Relaxed point defects in HfNi4Cd (F-43m)

Each is one defect in a periodic cell, named by the atoms that it adds and removes. Nearby atoms may have rearranged, and its site needn't be the most stable one. Unless it was free, the lattice is the bulk crystal's, which may come from another functional.

One interstitial C atom (CCd8Hf8Ni32), relaxed in r2SCAN with the lattice free:
49
Lattice="6.8215 0 -6.8215 -6.8745 -6.8745 -0.053 0 6.8215 -6.8215" pbc="T T T"
Cd 1.652 1.677 -11.973
Cd 5.087 5.112 -11.977
Ni 0.808 -0.876 -11.128
Ni -0.9 0.833 -11.128
Ni 4.206 2.528 -11.121
Ni 2.504 4.23 -11.121
Hf 3.371 -0.018 -10.254
Hf 6.791 3.401 -10.248
Ni -0.969 -0.945 -9.576
Ni 0.809 0.833 -9.408
Ni 2.504 2.528 -9.419
Ni 4.18 4.204 -9.445
Cd 1.643 -1.708 -8.536
Cd -1.732 1.667 -8.536
Cd 5.087 1.672 -8.537
Cd 1.648 5.112 -8.537
Ni -0.969 -2.749 -7.773
C -0.997 -0.973 -7.801
Ni -2.773 -0.945 -7.773
Ni 0.808 -4.3 -7.703
Ni 4.238 -0.85 -7.678
Ni -4.325 0.833 -7.703
Ni 2.57 0.866 -7.68
Ni 0.842 2.595 -7.68
Ni -0.874 4.262 -7.678
Hf -0.061 -6.858 -6.864
Hf 3.371 -3.426 -6.846
Hf 3.377 3.401 -6.834
Hf 0.205 0.229 -6.598
Ni -0.9 -4.3 -5.995
Ni 0.809 -2.581 -5.995
Ni -4.325 -0.876 -5.995
Ni 2.57 -0.852 -5.962
Ni -2.605 0.833 -5.995
Ni 4.254 0.872 -5.955
Ni -0.876 2.595 -5.962
Ni 0.848 4.278 -5.955
Cd -1.732 -1.708 -5.161
Cd 1.806 1.83 -4.998
Ni -2.584 -4.268 -4.274
Ni -4.293 -2.56 -4.274
Ni 0.842 -0.852 -4.233
Ni -0.876 0.866 -4.233
Hf -0.043 -3.426 -3.432
Hf 3.377 -0.006 -3.426
Ni -4.293 -4.268 -2.566
Ni -2.589 -2.565 -2.571
Ni -0.874 -0.85 -2.566
Ni 0.848 0.872 -2.55
